Relaxed surfaces of PaPd6Na (P4/mmm)

Miller indices refer to the conventional cell with roughly a = 5.7 Å, c = 4.0 Å. A slab's termination, or an adsorbate's site, needn't be the most stable one. Unless it was free, the lattice is the bulk crystal's, which may come from another functional.

A (100) slab (6 Na, 6 Pa and 36 Pd atoms), relaxed in r2SCAN:
48
Lattice="5.7337 0 0 0 8.0603 0 0 0 32.7011" pbc="T T F"
Na 2.867 0 7.411
Pd 0 0 8.1
Pd 1.435 2.096 9.244
Pd 4.299 2.096 9.244
Pd 1.435 5.964 9.244
Pd 4.299 5.964 9.244
Pd 2.867 0 10.524
Pa 0 4.03 10.567
Pd 2.867 4.03 10.624
Pa 0 0 10.703
Pd 1.42 2.035 12.049
Pd 4.314 2.035 12.049
Pd 1.42 6.025 12.049
Pd 4.314 6.025 12.049
Pd 0 0 13.488
Na 2.867 0 13.461
Pd 0 4.03 13.487
Na 2.867 4.03 13.502
Pd 1.414 2.009 14.938
Pd 4.319 2.009 14.938
Pd 1.414 6.051 14.938
Pd 4.319 6.051 14.938
Pa 0 4.03 16.318
Pd 2.867 4.03 16.348
Pa 0 0 16.383
Pd 2.867 0 16.353
Pd 1.414 2.021 17.763
Pd 4.319 2.021 17.763
Pd 1.414 6.039 17.763
Pd 4.319 6.039 17.763
Pd 0 0 19.214
Na 2.867 0 19.199
Pd 0 4.03 19.213
Na 2.867 4.03 19.24
Pd 1.42 1.995 20.652
Pd 4.314 1.995 20.652
Pd 1.42 6.065 20.652
Pd 4.314 6.065 20.652
Pa 0 4.03 21.998
Pa 0 0 22.135
Pd 2.867 0 22.078
Pd 2.867 4.03 22.177
Pd 1.435 1.934 23.457
Pd 4.299 1.934 23.457
Pd 1.435 6.126 23.457
Pd 4.299 6.126 23.457
Pd 0 4.03 24.601
Na 2.867 4.03 25.29

A (100) slab (3 Na, 3 Pa and 18 Pd atoms), relaxed in r2SCAN with the first 12 atoms held:
24
Lattice="4.0302 0 0 0 5.7337 0 0 0 31.2485" pbc="T T F"
Pd 0 0 12.031
Na 0 2.867 12.031
Pd 2.015 1.414 13.484
Pd 2.015 4.319 13.484
Pa 0 0 14.898
Pd 0 2.867 14.898
Pd 2.015 1.414 16.312
Pd 2.015 4.319 16.312
Pd 0 0 17.765
Na 0 2.867 17.765
Pd 2.015 1.414 19.217
Pd 2.015 4.319 19.217
Pd 2.015 1.416 7.845
Pd 2.015 4.318 7.845
Pa 0 0 9.194
Pd 0 2.867 9.161
Pd 2.015 1.413 10.6
Pd 2.015 4.32 10.6
Pa 0 0 20.631
Pd 0 2.867 20.682
Pd 2.015 1.457 22.041
Pd 2.015 4.276 22.041
Pd 0 0 23.272
Na 0 2.867 23.831

A (201) slab (5 Na, 5 Pa and 30 Pd atoms), relaxed in r2SCAN:
40
Lattice="5.7337 0 0 0 9.8916 0 0 0 24.8755" pbc="T T F"
Na 2.867 8.235 7.151
Pa 0 3.174 7.831
Pd 2.867 3.264 7.824
Pd 1.388 5.599 7.753
Pd 4.346 5.599 7.753
Pd 1.38 0.938 7.891
Pd 4.354 0.938 7.891
Pd 0 8.156 7.89
Pd 2.867 6.594 9.953
Pd 1.409 4.098 10.108
Pd 4.325 4.098 10.108
Pa 0 6.586 10.052
Pd 1.447 9.048 10.09
Pd 4.287 9.048 10.09
Pd 0 1.625 10.249
Na 2.867 1.652 10.19
Pd 1.427 7.369 12.341
Pd 4.307 7.369 12.341
Pd 0 4.906 12.438
Na 2.867 4.906 12.438
Pa 0 9.852 12.438
Pd 2.867 9.852 12.438
Pd 1.427 2.444 12.534
Pd 4.307 2.444 12.534
Pd 0 8.187 14.627
Na 2.867 8.161 14.686
Pd 1.447 0.765 14.785
Pd 4.287 0.765 14.785
Pa 0 3.227 14.824
Pd 1.409 5.714 14.768
Pd 4.325 5.714 14.768
Pd 2.867 3.219 14.923
Pd 0 1.657 16.985
Pa 0 6.638 17.045
Pd 1.38 8.875 16.985
Pd 4.354 8.875 16.985
Pd 1.388 4.213 17.122
Pd 4.346 4.213 17.122
Pd 2.867 6.549 17.051
Na 2.867 1.577 17.725

A (101) slab (8 Na, 8 Pa and 48 Pd atoms), relaxed in r2SCAN:
64
Lattice="5.7337 0 0 0 14.0168 0 0 0 28.6886" pbc="T T F"
Na 2.867 11.576 7.389
Pd 0 11.746 8.017
Pd 1.405 0.133 8.713
Pd 4.328 0.133 8.713
Pd 1.39 7.206 8.734
Pd 4.343 7.206 8.734
Pa 0 9.353 9.337
Pa 0 2.268 9.386
Pd 2.867 2.358 9.432
Pd 2.867 9.416 9.429
Pd 1.386 4.608 10.083
Pd 4.347 4.608 10.083
Pd 1.456 11.653 10.261
Pd 4.277 11.653 10.261
Pd 0 6.901 11.12
Na 2.867 6.967 11.101
Pd 0 13.961 11.128
Na 2.867 14.01 11.122
Pd 1.401 2.345 11.831
Pd 4.332 2.345 11.831
Pd 1.398 9.327 11.865
Pd 4.336 9.327 11.865
Pd 2.867 4.617 12.647
Pa 0 4.655 12.651
Pa 0 11.619 12.704
Pd 2.867 11.634 12.705
Pd 1.422 6.95 13.57
Pd 4.312 6.95 13.57
Pd 1.413 13.97 13.56
Pd 4.32 13.97 13.56
Pd 0 2.317 14.315
Na 2.867 2.294 14.333
Pd 0 9.271 14.374
Na 2.867 9.293 14.355
Pd 1.422 4.638 15.119
Pd 4.312 4.638 15.119
Pd 1.413 11.634 15.129
Pd 4.32 11.634 15.129
Pa 0 6.932 16.037
Pd 2.867 6.971 16.042
Pa 0 13.985 15.984
Pd 2.867 13.97 15.984
Pd 1.398 2.261 16.823
Pd 4.336 2.261 16.823
Pd 1.401 9.243 16.858
Pd 4.332 9.243 16.858
Na 2.867 4.621 17.588
Pd 0 4.687 17.569
Pd 0 11.643 17.561
Na 2.867 11.595 17.567
Pd 1.456 13.952 18.428
Pd 4.277 13.952 18.428
Pd 1.386 6.98 18.606
Pd 4.347 6.98 18.606
Pd 2.867 2.172 19.259
Pd 2.867 9.229 19.257
Pa 0 9.32 19.303
Pa 0 2.234 19.351
Pd 1.39 4.382 19.954
Pd 4.343 4.382 19.954
Pd 1.405 11.454 19.976
Pd 4.328 11.454 19.976
Pd 0 13.859 20.672
Na 2.867 0.012 21.299

A (211) slab (10 Na, 10 Pa and 60 Pd atoms), relaxed in r2SCAN:
80
Lattice="9.8916 0 0 -3.3236 12.3827 0 0 0 26.3171" pbc="T T F"
Na 4.97 10.695 7.422
Pd -0.003 10.306 7.904
Pd 8.724 3.061 8.382
Pd 2.418 9.213 8.418
Pd 4.105 2.802 8.471
Pd 7.428 9.094 8.466
Pd 1.437 1.912 8.944
Pa -0.122 7.906 8.911
Pd 4.869 8.074 8.936
Pa 6.436 1.725 8.987
Pd 4.171 0.298 9.347
Pd 8.893 0.49 9.365
Pd 2.303 6.639 9.377
Pd 7.531 6.59 9.426
Na 4.942 5.31 9.478
Na -1.771 11.553 9.736
Pd 3.254 11.495 9.793
Pd -0.038 5.235 9.857
Pd 5.696 10.218 10.447
Pd 2.437 4.014 10.46
Pd 7.312 3.966 10.482
Pd 0.774 10.123 10.52
Pa -0.033 2.636 11.015
Pa 3.266 8.805 11.006
Pd 4.868 2.689 11.052
Pd -1.731 8.882 11.092
Pd 2.435 1.332 11.537
Pd 7.349 1.317 11.548
Pd 0.755 7.491 11.527
Pd 5.727 7.503 11.538
Pd 3.271 6.165 12.035
Pd 9.85 0.002 12.062
Na 8.204 6.176 12.091
Na 1.575 12.373 12.078
Pd 0.791 4.817 12.602
Pd 5.689 4.864 12.618
Pd 4.052 11.013 12.581
Pd -0.913 11.063 12.644
Pa 3.244 3.526 13.159
Pd 8.19 3.526 13.159
Pd 1.583 9.717 13.159
Pa 6.529 9.717 13.159
Pd 0.8 2.188 13.699
Pd 5.698 2.234 13.715
Pd -0.887 8.421 13.736
Pd 4.079 8.371 13.673
Na 8.177 0.876 14.226
Na 1.59 7.061 14.239
Pd 3.218 0.887 14.282
Pd 6.531 7.05 14.255
Pd -0.86 5.734 14.769
Pd 4.054 5.72 14.78
Pd -2.562 11.932 14.779
Pd 2.411 11.943 14.79
Pd 4.896 10.552 15.225
Pd 1.621 4.362 15.265
Pa 6.522 4.416 15.302
Pa -0.1 10.63 15.312
Pd -0.823 3.086 15.835
Pd 2.391 9.312 15.798
Pd 4.052 3.038 15.857
Pd 7.361 9.216 15.87
Pd 6.527 1.817 16.46
Pd -0.089 7.939 16.524
Na 4.936 7.882 16.581
Na 1.547 1.742 16.839
Pd 4.186 0.412 16.941
Pd 8.849 0.461 16.892
Pd 7.488 6.561 16.952
Pd 2.318 6.754 16.97
Pa 0.053 5.326 17.33
Pd 5.052 5.139 17.373
Pd -1.703 11.36 17.381
Pa 3.287 11.528 17.407
Pd 2.384 4.249 17.846
Pd 7.657 3.991 17.935
Pd 0.747 10.222 17.899
Pd 5.629 10.34 17.852
Pd 3.168 9.129 18.413
Na -1.805 8.739 18.895
